Relaxed crystal structures

MgPb2As2 (R-3m), relaxed in r2SCAN+rVV10:
{"group": "R-3m", "cell": {"a": 4.1, "c": 26.987}, "sites": [["Mg", "3a", 0, 0, 0], ["Pb", "6c", 0, 0, 0.2182], ["As", "6c", 0, 0, 0.3905]]}

TlInAs2 (P-4m2), relaxed in r2SCAN+rVV10:
{"group": "P-4m2", "cell": {"a": 4.351, "c": 6.158}, "sites": [["In", "1a", 0, 0, 0], ["Tl", "1c", 0.5, 0.5, 0.5], ["As", "2g", 0, 0.5, 0.2431]]}

RaPb2As2 (R-3m), relaxed in r2SCAN+rVV10:
{"group": "R-3m", "cell": {"a": 4.408, "c": 29.117}, "sites": [["Ra", "3a", 0, 0, 0], ["Pb", "6c", 0, 0, 0.2111], ["As", "6c", 0, 0, 0.4083]]}
